Relaxed point defects in W5Se10Hf3F6Cl6 (Amm2)

Each is one defect in a periodic cell, named by the atoms that it adds and removes. Nearby atoms may have rearranged, and its site needn't be the most stable one. Unless it was free, the lattice is the bulk crystal's, which may come from another functional.

Hf in place of one F atom (Cl18F17Hf10Se30W15, charge +1), loosely relaxed in r2SCAN+rVV10:
90
Lattice="0 8.3804 8.6223 0 8.3804 -8.6223 -14.528 0 0" pbc="T T T"
W -14.453 8.416 -8.527
Cl -4.803 8.328 -8.374
Hf -7.078 8.491 -8.282
Cl -9.609 8.529 -8.131
F -7.403 7.002 -6.922
Se -12.808 8.416 -6.576
Se -1.581 8.411 -6.61
W -14.473 6.728 -5.652
Hf -9.162 8.415 -5.695
W -14.477 10.1 -5.651
Cl -4.863 10.422 -5.691
Cl -9.67 5.983 -5.473
Cl -4.881 6.033 -5.368
Cl -9.611 10.798 -5.386
Hf -7.071 10.841 -5.333
Hf -7.148 5.783 -5.245
F -7.33 12.627 -4.158
Se -12.84 6.732 -3.728
Se -1.605 6.733 -3.74
Se -12.844 10.101 -3.727
Se -1.613 10.092 -3.741
F -7.126 10.214 -3.391
F -7.239 6.294 -3.253
Cl -9.688 8.396 -3.155
W -14.486 5.054 -2.788
W -14.489 8.415 -2.78
W -14.495 11.775 -2.788
Hf -7.351 2.883 -2.577
Cl -4.959 8.248 -2.58
Hf -7.254 8.281 -2.579
Hf -7.346 13.892 -2.559
Cl -9.664 14.201 -2.619
Cl -5.027 3.162 -2.518
Cl -5.02 13.815 -2.259
F -7.609 4.384 -1.25
F -7.565 12.42 -1.197
F -7.375 15.396 -1.044
Se -12.818 1.718 -0.869
Se -1.59 1.701 -0.864
Se -12.832 5.065 -0.875
Se -1.606 5.054 -0.873
F -7.536 7.054 -0.873
Se -12.834 8.416 -0.862
Se -1.613 8.415 -0.863
F -7.494 9.616 -0.938
Se -12.838 11.769 -0.88
Se -1.61 11.776 -0.87
Se -12.816 15.116 -0.871
Se -1.592 15.132 -0.864
F -7.204 1.713 -0.843
W -14.477 3.385 0.083
W -14.488 6.737 0.085
W -14.488 10.095 0.086
W -14.479 13.448 0.08
Cl -5.026 11.204 0.203
Cl -5.048 5.354 0.328
Hf -7.379 5.493 0.446
Hf -7.359 11.196 0.412
Cl -9.684 11.201 0.715
Cl -9.672 5.34 0.89
F -7.223 3.809 1.739
F -7.242 12.784 1.763
F -7.181 6.849 1.932
Se -12.835 3.401 2.004
Se -1.603 3.386 2
Se -12.841 6.748 2.007
Se -1.617 6.74 2
F -7.156 9.961 2.002
Se -12.84 10.082 2.007
Se -1.616 10.091 2.002
Se -12.835 13.427 1.996
Se -1.601 13.442 1.999
W -14.491 5.07 2.955
W -14.494 8.415 2.963
W -14.487 11.76 2.955
Cl -4.789 8.383 3.057
Cl -9.465 8.407 3.191
Hf -7.12 8.383 3.27
F -7.49 12.38 4.36
F -7.089 6.982 4.712
Se -12.844 5.061 4.867
Se -1.612 5.074 4.877
Se -12.824 8.414 4.874
Se -1.605 8.417 4.892
F -7.069 9.627 4.879
Se -12.833 11.769 4.867
Se -1.604 11.757 4.875
W -14.476 6.743 5.835
W -14.472 10.089 5.835
Cl -9.643 10.8 6.067

Hf in place of one F atom (Cl18F17Hf10Se30W15, charge -1), loosely relaxed in r2SCAN+rVV10:
90
Lattice="0 8.3804 8.6223 0 8.3804 -8.6223 -14.528 0 0" pbc="T T T"
Cl -9.679 8.23 -8.189
Cl -4.998 8.67 -8.185
Hf -7.342 8.522 -8.084
Se -12.874 8.309 -6.756
Se -1.646 8.312 -6.752
F -7.175 7.038 -6.721
F -7.458 9.745 -6.46
W -14.522 6.633 -5.803
W -14.518 9.989 -5.805
Hf -7.157 5.71 -5.201
Cl -9.508 5.776 -5.23
Cl -4.806 5.785 -5.242
Hf -7.18 11.492 -5.176
Cl -4.86 11.418 -5.133
Se -12.858 6.642 -3.892
Se -1.635 6.641 -3.876
Se -12.861 9.991 -3.888
Se -1.641 9.982 -3.885
F -7.175 4.241 -3.838
F -7.471 9.803 -3.79
F -7.128 7.002 -3.667
F -7.135 12.213 -3.231
W -14.504 4.963 -2.941
W -14.509 8.315 -2.928
W -14.521 11.662 -2.938
Cl -5.049 2.589 -2.378
Cl -9.737 3.105 -2.372
Hf -7.382 2.967 -2.276
Cl -9.613 7.984 -2.288
Hf -7.305 8.464 -2.264
Cl -4.961 8.614 -2.323
Cl -4.746 13.734 -2.265
Se -12.868 1.602 -1.018
Se -1.65 1.613 -1.009
F -7.308 4.535 -1.029
Se -12.85 4.961 -1.02
Se -1.623 4.964 -1.03
Se -12.864 8.321 -1.002
Se -1.636 8.307 -1.008
F -7.569 9.977 -0.976
Se -12.873 11.667 -1.019
Se -1.65 11.663 -1.023
Se -12.875 15.018 -1.014
Se -1.654 15.023 -1.006
F -7.252 15.564 -1.048
F -7.372 12.852 -0.773
F -7.525 1.739 -0.673
F -7.124 7.207 -0.605
W -14.512 3.285 -0.069
W -14.506 6.634 -0.058
W -14.524 9.991 -0.056
W 0.001 13.342 -0.065
W -14.524 16.694 -0.055
Cl -4.7 5.023 0.361
Cl -5.025 11.062 0.441
Hf -7.373 11.318 0.534
Cl -9.726 11.421 0.737
Cl -9.408 5.675 0.898
Hf -6.893 5.734 0.904
F -7.094 3.744 1.477
Se -12.867 3.279 1.849
Se -1.639 3.281 1.847
Se -12.865 6.64 1.873
Se -1.64 6.632 1.854
Se -12.876 9.986 1.865
Se -1.652 9.985 1.861
Se -12.874 13.34 1.853
Se -1.65 13.342 1.853
Cl -5.42 7.608 1.966
F -7.396 9.85 2.008
F -7.144 12.633 2.046
W -14.519 4.956 2.808
W 0.001 8.312 2.821
W -0.001 11.665 2.808
Cl -9.669 8.342 3.34
Hf -9.014 5.964 3.362
Cl -9.631 3.424 3.453
Hf -7.175 8.217 3.506
Se -12.877 4.966 4.73
Se -1.645 4.954 4.721
Se -12.889 8.312 4.748
Se -1.66 8.315 4.738
Se -12.873 11.658 4.717
Se -1.648 11.677 4.731
F -7.535 9.825 4.937
F -6.207 7.587 5.16
W -0.008 6.636 5.694
W -0.003 9.994 5.692
Cl -9.52 5.805 5.882
Hf -7.018 5.813 5.977

Hf in place of one F atom (Cl18F17Hf10Se30W15, charge -3), loosely relaxed in r2SCAN+rVV10:
90
Lattice="0 8.3804 8.6223 0 8.3804 -8.6223 -14.528 0 0" pbc="T T T"
Cl -4.737 8.691 -8.218
Hf -7.069 8.608 -7.978
Cl -9.591 8.412 -7.779
F -7.423 6.938 -6.791
Se -12.862 8.383 -6.698
Se -1.64 8.385 -6.701
W -14.515 6.707 -5.758
W -14.513 10.063 -5.759
Hf -8.474 8.749 -5.457
Hf -7.033 11.028 -5.441
Cl -4.919 5.653 -5.329
Cl -4.669 11.14 -5.255
Cl -9.645 5.391 -5.162
Cl -9.579 11.053 -5.199
Hf -7.279 5.846 -5.056
F -7.223 12.662 -3.877
Se -12.854 6.709 -3.848
Se -1.643 6.714 -3.841
Se -12.853 10.057 -3.845
Se -1.637 10.053 -3.838
F -7.344 9.949 -3.647
F -7.119 6.107 -3.008
W -14.513 5.037 -2.897
Cl -9.713 8.332 -2.924
W -14.507 8.382 -2.884
W -14.511 11.736 -2.898
Hf -7.238 8.144 -2.674
Cl -9.658 2.555 -2.547
Cl -9.634 14.174 -2.515
Hf -7.318 2.873 -2.444
Cl -4.894 8.327 -2.439
Hf -7.272 13.987 -2.375
Cl -4.974 3.064 -2.201
Cl -4.905 13.974 -2.188
F -7.618 4.377 -1.131
Se -12.853 1.672 -0.963
Se -1.631 1.682 -0.965
Se -12.855 5.037 -0.982
Se -1.63 5.035 -0.973
Se -12.847 8.387 -0.967
Se -1.632 8.387 -0.963
F -7.361 9.745 -1.018
Se -12.858 11.741 -0.981
Se -1.633 11.737 -0.98
F -7.429 12.51 -1.035
Se -12.854 15.094 -0.961
Se -1.638 15.095 -0.963
F -7.326 15.381 -0.899
F -7.329 1.629 -0.835
F -7.683 7.182 -0.813
W -14.513 0.003 -0.002
W -14.501 3.358 -0.019
W -14.506 6.714 -0.014
W -14.507 10.061 -0.014
W -14.511 13.417 -0.021
Cl -5.071 5.781 0.209
Hf -7.421 5.64 0.435
Cl -4.943 11.087 0.37
Hf -7.312 11.159 0.444
Cl -9.679 11.004 0.567
Cl -9.747 5.529 0.86
F -7.177 4.051 1.645
F -7.283 12.665 1.766
Se -12.852 3.354 1.9
Se -1.629 3.358 1.888
Se -12.866 6.719 1.914
Se -1.638 6.708 1.904
Se -12.862 10.056 1.911
Se -1.641 10.062 1.901
Se -12.86 13.411 1.896
Se -1.639 13.41 1.894
F -7.244 6.916 2.013
F -7.214 9.858 1.999
W -14.51 5.031 2.857
W -14.52 8.389 2.868
W -14.515 11.736 2.855
Cl -4.806 8.403 3.158
Cl -9.515 8.443 3.371
Hf -7.156 8.401 3.373
F -7.272 12.27 4.476
Se -12.856 5.029 4.769
Se -1.638 5.031 4.771
F -7.098 7.012 4.803
Se -12.861 8.383 4.787
Se -1.633 8.384 4.799
Se -12.861 11.742 4.768
Se -1.638 11.737 4.775
F -7.056 9.64 4.963
W -14.509 6.703 5.741
W -14.507 10.066 5.738

Hf in place of one Cl atom (Cl17F18Hf10Se30W15, charge +1), loosely relaxed in r2SCAN+rVV10:
90
Lattice="0 8.3804 8.6223 0 8.3804 -8.6223 -14.528 0 0" pbc="T T T"
W -14.393 8.38 -8.575
Cl -5.433 8.379 -8.198
Hf -7.768 8.381 -8.041
Se -1.536 8.38 -6.68
Se -12.745 8.379 -6.65
F -7.863 7.038 -6.395
F -7.866 9.726 -6.396
W -14.412 6.696 -5.733
W -14.411 10.062 -5.734
Cl -5.187 5.431 -5.316
Cl -5.188 11.33 -5.318
Hf -7.525 5.415 -5.143
Hf -7.526 11.347 -5.143
Cl -9.834 5.154 -4.79
Cl -9.834 11.61 -4.788
F -7.364 3.817 -3.806
Se -12.778 6.714 -3.801
Se -1.551 6.69 -3.82
Se -12.778 10.044 -3.802
Se -1.55 10.066 -3.82
F -7.363 12.949 -3.809
F -7.381 9.996 -3.65
F -7.379 6.764 -3.649
W -14.419 5.018 -2.865
W -14.439 8.379 -2.856
Cl -4.915 8.382 -2.931
W -14.419 11.74 -2.866
Cl -9.551 8.379 -2.414
Hf -7.201 8.38 -2.424
Cl -5.001 2.272 -2.156
Hf -7.284 2.373 -2.233
Hf -7.283 14.389 -2.234
Cl -5 14.489 -2.156
F -7.532 4.214 -1.308
F -7.532 12.548 -1.31
Se -12.76 5.037 -0.961
Se -12.761 11.723 -0.961
Se -12.718 1.636 -0.927
Se -1.495 1.67 -0.938
Se -1.532 5.012 -0.942
F -7.022 7.039 -0.918
Se -12.77 8.38 -0.947
Se -1.556 8.379 -0.934
F -7.027 9.718 -0.914
Se -1.533 11.748 -0.943
Se -12.718 15.123 -0.928
Se -1.495 15.09 -0.938
F -7.622 1.951 -0.246
F -7.624 14.811 -0.247
W -14.386 3.357 0.017
W -14.416 6.704 0.007
W -14.416 10.056 0.006
W -14.387 13.402 0.016
Cl -5.012 4.997 0.318
Hf -7.315 5.435 0.307
Cl -9.628 5.827 0.271
Cl -9.631 10.936 0.27
Hf -7.318 11.327 0.306
Cl -5.013 11.76 0.313
F -7.622 4.077 1.777
F -7.098 6.808 1.814
F -7.102 9.956 1.815
F -7.621 12.685 1.777
Se -12.754 3.359 1.937
Se -1.531 3.358 1.917
Se -12.755 6.704 1.916
Se -1.539 6.707 1.926
Se -12.756 10.056 1.915
Se -1.539 10.052 1.925
Se -12.754 13.4 1.936
Se -1.53 13.401 1.917
W -14.41 5.036 2.877
W -14.405 8.38 2.873
Cl -9.488 8.381 2.939
W -14.41 11.723 2.877
Hf -7.13 8.382 3.111
Cl -4.782 8.384 3.086
F -7.227 7.089 4.654
F -7.23 9.676 4.653
Se -12.764 5.019 4.791
Se -1.529 5.052 4.802
Se -12.729 8.38 4.781
Se -1.51 8.38 4.809
Se -12.764 11.74 4.791
Se -1.53 11.707 4.802
W -14.378 6.714 5.754
W -14.378 10.046 5.754
Cl -9.798 6.252 6.048
Cl -9.799 10.513 6.051
Hf -10.269 8.382 7.181

Hf in place of one Cl atom (Cl17F18Hf10Se30W15, charge +3), loosely relaxed in r2SCAN+rVV10:
90
Lattice="0 8.3804 8.6223 0 8.3804 -8.6223 -14.528 0 0" pbc="T T T"
Hf -7.816 8.378 -7.434
Cl -5.486 8.373 -7.332
Se -12.612 8.381 -6.941
Se -1.448 8.38 -6.925
W -14.333 6.687 -5.999
F -8.038 6.961 -6.014
F -8.034 9.797 -6.014
W -14.333 10.074 -5.998
Cl -5.202 5.274 -5.2
Cl -5.201 11.471 -5.201
Hf -7.51 5.283 -4.897
Hf -7.509 11.474 -4.895
Cl -9.75 4.622 -4.7
Cl -9.752 12.124 -4.691
Se -1.489 6.704 -4.094
Se -1.488 10.057 -4.093
Se -12.726 6.693 -4.042
Se -12.727 10.067 -4.042
F -7.208 3.82 -3.463
F -7.205 12.948 -3.474
F -7.462 6.548 -3.351
Cl -5.149 8.379 -3.283
F -7.461 10.213 -3.344
W -14.395 5.017 -3.104
W -14.381 8.38 -3.113
W -14.395 11.743 -3.103
Cl -9.577 8.379 -2.636
Hf -7.265 8.378 -2.331
Hf -7.203 2.475 -1.96
Hf -7.202 14.283 -1.96
Cl -4.965 2.197 -1.718
Cl -4.964 14.55 -1.716
Se -12.78 1.738 -1.192
Se -1.481 1.673 -1.16
Se -1.533 5.033 -1.195
Se -12.744 5.058 -1.192
Se -12.75 8.38 -1.176
Se -1.533 8.38 -1.21
Se -12.744 11.702 -1.19
Se -1.533 11.727 -1.193
Se -12.779 15.022 -1.192
Se -1.481 15.088 -1.16
F -7.559 4.142 -0.916
F -7.561 12.609 -0.925
F -7.01 7.101 -0.778
F -7.018 9.649 -0.771
F -7.503 1.537 -0.162
W -14.395 3.401 -0.2
W -14.41 6.712 -0.237
W -14.41 10.047 -0.237
W -14.395 13.361 -0.201
F -7.505 15.216 -0.162
Cl -4.978 5.186 0.396
Cl -9.573 6.013 0.379
Cl -9.579 10.748 0.38
Cl -4.983 11.565 0.395
Hf -7.283 5.562 0.562
Hf -7.288 11.196 0.561
Se -1.513 3.34 1.702
Se -12.712 3.404 1.69
Se -12.765 6.722 1.687
Se -1.54 6.703 1.681
Se -12.766 10.038 1.688
Se -1.541 10.057 1.681
Se -12.712 13.357 1.69
Se -1.514 13.421 1.702
F -7.567 4.066 1.892
F -7.567 12.7 1.883
F -7.068 6.765 2.182
F -7.078 9.992 2.182
W -14.401 5.038 2.645
W -14.42 8.38 2.649
W -14.402 11.723 2.644
Cl -9.432 8.371 3.204
Cl -4.773 8.379 3.314
Hf -7.102 8.379 3.44
Se -12.761 5.046 4.56
Se -1.535 5.033 4.561
Se -12.747 8.381 4.55
Se -1.542 8.381 4.571
Se -12.761 11.715 4.558
Se -1.536 11.728 4.559
F -7.16 7.117 5.048
F -7.164 9.648 5.041
W -14.408 6.717 5.496
W -14.408 10.045 5.496
Cl -9.649 6.665 6.568
Cl -9.652 10.104 6.572
Hf -10.853 8.381 8.025
W -14.35 8.381 8.413

Hf in place of one Cl atom (Cl17F18Hf10Se30W15, charge -1, atomic moments summing to 1.3 μB), loosely relaxed in r2SCAN+rVV10:
90
Lattice="0 8.3804 8.6223 0 8.3804 -8.6223 -14.528 0 0" pbc="T T T"
Hf -7.129 8.407 -8.422
F -7.595 7.252 -6.695
F -7.477 9.77 -6.748
Se -12.873 8.263 -6.619
Se -1.656 8.266 -6.625
W -0.006 6.587 -5.671
W -0.002 9.944 -5.675
Cl -5.134 5.788 -5.461
Cl -5.048 11.234 -5.441
Hf -7.484 5.738 -5.307
Hf -7.4 11.261 -5.314
Cl -9.837 5.792 -5.209
Cl -9.754 11.156 -5.137
F -7.459 4.413 -3.761
Se -1.666 6.586 -3.755
F -7.364 7.077 -3.806
F -7.272 9.896 -3.832
Se -1.665 9.947 -3.764
F -7.354 12.637 -3.816
Se -12.892 6.602 -3.745
Se -12.888 9.934 -3.75
W -0.005 4.915 -2.804
W -0.021 8.269 -2.795
W -0.008 11.617 -2.808
Cl -4.851 8.444 -2.663
Hf -7.081 2.715 -2.493
Cl -4.766 2.778 -2.352
Hf -7.191 8.496 -2.406
Cl -4.768 14.185 -2.414
Cl -9.6 14.441 -2.384
Cl -9.597 2.525 -2.29
Cl -9.546 8.55 -2.304
Hf -7.083 14.253 -2.313
F -7.404 12.494 -1.166
F -7.339 4.409 -1.105
Se -12.868 1.556 -0.871
Se -1.642 1.56 -0.882
Se -12.879 4.916 -0.891
Se -1.655 4.912 -0.883
F -7.082 7.138 -0.942
Se -12.886 8.267 -0.882
Se -1.663 8.262 -0.867
F -7.063 9.852 -0.938
Se -12.891 11.618 -0.893
Se -1.662 11.614 -0.89
Se -12.877 14.965 -0.865
Se -1.65 14.974 -0.877
F -7.09 1.966 -0.536
F -6.97 14.771 -0.3
Cl -4.815 0.075 0.07
W -14.525 3.24 0.068
W -0.001 6.588 0.077
W -0.006 9.942 0.076
W -0.01 13.29 0.072
W -14.526 16.645 0.084
Cl -9.664 5.923 0.329
Cl -9.691 11.113 0.4
Hf -7.312 5.711 0.471
Hf -7.337 11.278 0.468
Cl -4.967 5.516 0.627
Cl -5.005 11.554 0.66
F -7.547 4.246 1.838
F -7.331 9.787 1.829
F -7.309 7.138 1.926
F -7.571 12.714 1.876
Se -12.878 3.239 1.983
Se -1.648 3.243 1.984
Se -12.868 6.592 1.994
Se -1.647 6.595 2.002
Se -12.87 9.939 1.988
Se -1.653 9.934 1.998
Se -12.887 13.291 1.983
Se -1.659 13.287 1.993
W -14.521 4.916 2.943
W -14.525 11.613 2.941
W -14.517 8.266 2.955
Cl -4.754 8.453 3.422
Cl -9.586 8.547 3.65
Hf -7.079 8.589 3.593
F -6.855 10.571 4.127
F -7.078 6.682 4.399
Se -12.871 4.904 4.864
Se -1.646 4.916 4.856
Se -12.868 8.261 4.887
Se -1.633 8.264 4.883
Se -12.872 11.628 4.857
Se -1.641 11.614 4.858
W -14.519 6.58 5.832
W -14.515 9.947 5.828
Hf -8.972 8.493 6.164

Hf in place of one Cl atom (Cl17F18Hf10Se30W15, charge +2, atomic moments summing to 0.5 μB), loosely relaxed in r2SCAN+rVV10:
90
Lattice="0 8.3804 8.6223 0 8.3804 -8.6223 -14.528 0 0" pbc="T T T"
W -14.382 8.38 -8.553
Cl -5.466 8.382 -8.2
Hf -7.759 8.382 -8.087
Se -1.534 8.38 -6.666
Se -12.743 8.38 -6.628
F -7.911 7.059 -6.466
F -7.915 9.706 -6.467
W -14.409 6.694 -5.718
W -14.409 10.065 -5.718
Cl -5.204 5.504 -5.396
Cl -5.205 11.255 -5.396
Hf -7.534 5.451 -5.189
Hf -7.535 11.311 -5.189
Cl -9.83 5.155 -4.809
Cl -9.83 11.61 -4.806
F -7.337 3.859 -3.836
Se -12.774 6.714 -3.788
Se -1.547 6.691 -3.803
Se -12.774 10.045 -3.788
Se -1.547 10.068 -3.802
F -7.334 12.902 -3.834
F -7.39 6.778 -3.682
F -7.391 9.982 -3.683
Cl -4.913 8.382 -2.955
W -14.414 5.021 -2.845
W -14.433 8.379 -2.843
W -14.414 11.738 -2.846
Cl -9.542 8.379 -2.402
Hf -7.192 8.38 -2.437
Hf -7.304 2.474 -2.277
Hf -7.302 14.288 -2.276
Cl -5.035 2.284 -2.145
Cl -5.034 14.477 -2.143
F -7.551 4.26 -1.324
F -7.553 12.503 -1.322
Se -12.702 1.64 -0.898
Se -1.479 1.675 -0.921
Se -12.75 5.042 -0.946
Se -1.524 5.02 -0.92
F -7.001 7.047 -0.925
Se -12.758 8.38 -0.938
Se -1.546 8.38 -0.916
F -7.007 9.711 -0.922
Se -12.75 11.719 -0.947
Se -1.524 11.74 -0.919
Se -12.702 15.12 -0.898
Se -1.479 15.086 -0.921
F -7.641 1.925 -0.317
F -7.641 14.839 -0.317
W -14.377 3.367 0.036
W -14.401 6.708 0.023
W -14.401 10.052 0.023
W -14.377 13.393 0.036
Cl -5.022 4.977 0.308
Hf -7.313 5.469 0.317
Cl -9.621 5.861 0.287
Cl -9.624 10.902 0.289
Hf -7.316 11.291 0.317
Cl -5.024 11.78 0.307
F -7.632 4.078 1.759
F -7.077 6.828 1.827
F -7.082 9.934 1.829
F -7.631 12.684 1.759
Se -1.523 3.369 1.935
Se -12.735 6.7 1.929
Se -1.521 6.721 1.947
Se -1.521 10.038 1.947
Se -12.735 10.06 1.929
Se -1.524 13.391 1.934
Se -12.75 3.363 1.958
Se -12.749 13.396 1.958
W -14.399 5.044 2.897
W -14.371 8.38 2.892
W -14.399 11.715 2.897
Cl -9.487 8.378 3.007
Hf -7.12 8.38 3.139
Cl -4.781 8.383 3.202
F -7.253 7.078 4.684
F -7.256 9.683 4.683
Se -12.756 5.006 4.81
Se -1.519 5.055 4.824
Se -12.683 8.38 4.829
Se -1.475 8.38 4.83
Se -1.519 11.705 4.824
Se -12.756 11.753 4.809
W -14.356 6.706 5.779
W -14.356 10.054 5.779
Cl -9.823 6.201 6.006
Cl -9.824 10.561 6.007
Hf -10.49 8.381 6.945

Hf in place of one Se atom (Cl18F18Hf10Se29W15, charge +2), relaxed in r2SCAN+rVV10:
90
Lattice="0 8.3804 8.6223 0 8.3804 -8.6223 -14.528 0 0" pbc="T T T"
W -14.509 8.339 -8.533
Cl -9.621 8.19 -8.405
Hf -7.29 8.364 -8.195
Cl -4.954 8.519 -8.214
Se -1.687 8.25 -6.677
F -7.241 7.107 -6.614
Se -12.849 8.388 -6.648
F -7.495 9.682 -6.644
W -14.483 6.661 -5.687
W -0.104 9.979 -5.748
Hf -7.446 11.305 -5.472
Cl -5.167 11.332 -5.4
Hf -7.137 5.593 -5.271
Cl -9.477 5.497 -5.187
Cl -4.799 5.735 -5.191
F -7.697 10.107 -3.861
Se -12.822 6.635 -3.766
Se -1.601 6.629 -3.765
Se -12.831 10.023 -3.825
Se -1.657 10.006 -3.75
F -7.196 6.897 -3.704
W -14.492 8.312 -2.851
Cl -5.111 8.98 -2.867
W -14.465 4.964 -2.792
W -14.507 11.676 -2.836
Cl -9.699 8.255 -2.671
Cl -5.048 13.609 -2.652
Hf -7.382 8.545 -2.522
Hf -7.36 13.921 -2.456
Hf -7.23 2.843 -2.406
Cl -4.9 2.642 -2.26
Cl -9.568 3.018 -2.311
Cl -9.699 13.988 -2.281
F -7.13 4.575 -1.345
F -7.365 12.379 -1.159
F -7.002 7.256 -0.993
Se -1.604 1.658 -0.876
Se -1.617 4.94 -0.895
Se -12.859 8.303 -0.907
Se -1.609 8.328 -0.923
F -7.559 9.746 -0.902
Se -12.832 11.677 -0.937
Se -1.606 11.686 -0.91
Se -1.597 15.03 -0.932
Se -12.85 15.053 -0.911
F -7.136 15.227 -0.924
F -7.356 1.626 -0.768
Se -12.848 1.67 -0.779
Se -12.85 4.943 -0.802
W -14.48 10.009 0.039
W -14.471 13.353 0.034
W -14.518 6.629 0.086
W -0.007 3.325 0.219
Cl -9.515 5.916 0.243
Hf -7.172 5.734 0.319
Cl -4.992 10.927 0.354
Hf -7.317 11.208 0.494
Cl -4.859 5.507 0.575
Cl -9.643 11.357 0.724
F -7.436 4.062 1.482
F -7.068 12.858 1.646
Se -1.777 3.293 1.982
Se -12.844 6.6 1.956
Se -1.686 6.727 1.956
F -7.181 6.89 1.992
Se -12.822 9.988 1.96
Se -1.59 10.018 1.975
Se -1.581 13.339 1.963
Se -12.82 13.37 1.959
F -7.294 10.031 2.149
Hf -12.522 3.244 2.629
Cl -9.937 3.013 2.792
W -0.09 4.99 2.822
W -14.478 8.319 2.935
W -14.453 11.678 2.93
Cl -9.609 8.288 3.12
Cl -4.934 8.437 3.287
Hf -7.277 8.406 3.357
F -7.645 4.453 4.432
F -7.071 12.299 4.497
Se -12.822 4.934 4.749
Se -1.629 4.976 4.841
F -7.305 7.084 4.883
Se -12.812 8.341 4.861
Se -1.589 8.348 4.865
F -7.366 9.662 4.945
Se -12.808 11.68 4.858
Se -1.575 11.675 4.85
W -14.476 6.661 5.769
W -14.458 10.017 5.837

Hf in place of one Se atom (Cl18F18Hf10Se29W15, charge +4), relaxed in r2SCAN+rVV10:
90
Lattice="0 8.3804 8.6223 0 8.3804 -8.6223 -14.528 0 0" pbc="T T T"
W -14.419 8.402 -8.546
Hf -7.32 8.297 -8.163
Cl -4.988 8.548 -8.047
F -7.693 9.668 -6.662
Se -12.783 8.421 -6.641
Se -1.576 8.365 -6.641
F -7.297 7.108 -6.534
W -14.42 6.692 -5.715
W -14.479 10.066 -5.722
Hf -7.533 11.216 -5.425
Cl -5.271 11.206 -5.4
Cl -9.543 5.476 -5.179
Hf -7.197 5.559 -5.224
Cl -4.863 5.709 -5.072
Se -12.758 6.693 -3.816
Se -1.545 6.675 -3.786
Se -12.787 10.041 -3.848
F -7.813 10.017 -3.85
Se -1.582 10.003 -3.801
F -7.304 6.807 -3.601
W -14.401 5.009 -2.866
W -14.43 11.696 -2.891
W -14.412 8.349 -2.837
Cl -5.21 8.863 -2.793
Cl -5.085 13.62 -2.811
Cl -9.808 8.231 -2.628
Hf -7.489 8.479 -2.46
Hf -7.257 2.782 -2.383
Hf -7.384 13.88 -2.441
Cl -9.614 2.814 -2.322
Cl -9.714 13.874 -2.185
Cl -4.931 2.872 -2.142
F -7.367 4.492 -1.249
F -7.307 12.313 -1.173
Se -1.518 1.696 -0.885
Se -12.739 4.982 -0.95
Se -1.488 4.981 -0.892
F -7.302 7.152 -0.905
Se -1.532 8.332 -0.905
Se -12.747 8.372 -0.916
Se -12.784 11.703 -0.947
Se -1.535 11.7 -0.932
Se -12.775 15.075 -0.9
Se -1.525 15.079 -0.922
F -7.095 15.167 -0.896
F -7.336 1.531 -0.781
Se -12.734 1.68 -0.808
F -7.568 9.666 -0.83
W -14.378 6.684 0.047
W -14.415 10.018 0.044
W -14.42 13.389 0.037
W -14.403 3.336 0.221
Cl -9.64 16.511 0.161
Hf -7.233 5.639 0.388
Cl -4.947 10.91 0.351
Cl -9.778 5.659 0.469
Hf -7.27 11.185 0.515
Cl -4.961 5.49 0.551
Cl -9.6 11.342 0.735
Hf -11.897 4.36 1.427
F -7.532 4.001 1.543
F -7.066 12.825 1.692
Se -12.761 13.404 1.938
Se -1.551 13.391 1.95
Se -1.653 3.322 1.979
Se -12.728 6.718 2.004
Se -1.485 6.675 1.985
F -7.38 6.825 1.995
Se -1.542 10.037 1.97
Se -12.751 10.069 1.954
F -7.216 9.985 2.159
Cl -10.208 2.994 2.688
W -14.411 4.876 2.842
W -14.412 11.725 2.907
W -14.389 8.406 2.95
Cl -9.634 8.423 3.115
Cl -4.969 8.158 3.195
Hf -7.294 8.369 3.37
F -7.753 4.368 4.453
F -7.177 12.25 4.531
Se -12.748 4.944 4.783
Se -1.524 5.016 4.804
Se -12.743 11.718 4.806
Se -1.53 11.715 4.839
F -7.452 7.041 4.885
Se -12.736 8.383 4.884
Se -1.509 8.384 4.856
F -7.218 9.599 4.97
W -14.395 6.673 5.77
W -14.383 10.064 5.835
